Relaxed structures: InSb/AlSb on In0.625Ga0.375Sb(110)

Each layer is strained to the substrate's lattice, and an alloy is one quasirandom cell.

Bulk InSb, strained in its (110) plane (InSb), relaxed in r2SCAN+rVV10:
{"group": "Imm2", "cell": {"a": 4.504, "b": 4.7, "c": 6.37}, "sites": [["In", "2b", 0, 0.5, 0.0039], ["Sb", "2a", 0, 0, 0.2461]]}

Bulk AlSb, strained in its (110) plane (AlSb), relaxed in r2SCAN+rVV10:
{"group": "Imm2", "cell": {"a": 4.281, "b": 4.504, "c": 6.37}, "sites": [["Al", "2b", 0, 0.5, 0.2532], ["Sb", "2a", 0, 0, 0.4968]]}

A superlattice of the two layers (8 Al, 8 In and 16 Sb atoms), relaxed in r2SCAN:
32
Lattice="4.5043 0 0 0 6.37 0 0 0 35.9219" pbc="T T T"
Sb 2.252 4.684 1.119
In 0 6.362 1.15
Sb 0 1.516 3.517
In 2.252 3.17 3.501
Sb 2.252 4.707 5.86
In 0 6.354 5.874
Sb 0 1.527 8.226
In 2.252 3.172 8.219
Sb 2.252 4.712 10.573
In 0 6.357 10.58
Sb 0 1.522 12.939
In 2.252 3.169 12.925
Sb 2.252 4.7 15.282
In 0 6.355 15.298
In 2.252 3.177 17.65
Sb 0 1.499 17.68
Al 0 0.006 19.887
Sb 2.252 4.871 19.919
Sb 0 1.666 22.003
Al 2.252 3.205 22.02
Al 0 0.022 24.142
Sb 2.252 4.842 24.156
Sb 0 1.653 26.285
Al 2.252 3.205 26.294
Al 0 0.02 28.427
Sb 2.252 4.838 28.436
Sb 0 1.657 30.565
Al 2.252 3.207 30.579
Al 0 0.02 32.701
Sb 2.252 4.851 32.718
Sb 0 1.686 34.802
Al 2.252 3.191 34.834
